Relaxed surfaces of HfMoC2 (R3m)

Miller indices refer to the conventional cell with roughly a = 3.1 Å, c = 16.3 Å. A slab's termination, or an adsorbate's site, needn't be the most stable one. Unless it was free, the lattice is the bulk crystal's, which may come from another functional.

A (02-21) slab (16 C, 8 Hf and 8 Mo atoms), relaxed in r2SCAN with the first 13 atoms held:
32
Lattice="3.1152 0 0 -1.5576 10.8994 0 0 0 25.9678" pbc="T T F"
Hf 0 5.116 10.959
Mo 0 7.977 11.196
C 1.558 1.15 11.533
C 1.558 3.725 11.746
Hf 1.558 10.455 12.303
Mo 0 2.416 12.54
C 0 6.488 12.877
C 0 9.063 13.09
Hf 1.558 4.894 13.648
Mo 1.558 7.755 13.885
C 0 0.927 14.222
C 0 3.502 14.435
Hf 0 10.232 14.992
C 0 6.997 7.861
Hf 1.558 5.293 8.224
Mo 1.558 8.039 8.647
C 0 3.974 8.968
C 0 1.385 9.183
Hf 0 10.74 9.507
Mo 1.558 2.645 9.879
C 1.558 6.671 10.201
C 1.558 9.309 10.384
Mo 1.558 2.166 15.208
C 1.558 6.161 15.706
C 1.558 8.883 15.766
Hf 0 4.583 16.38
Mo 0 7.594 16.446
C 1.558 0.591 16.934
C 1.558 3.209 17.184
Mo 0 1.899 17.7
Hf 1.558 9.829 17.77
C 0 8.336 18.158
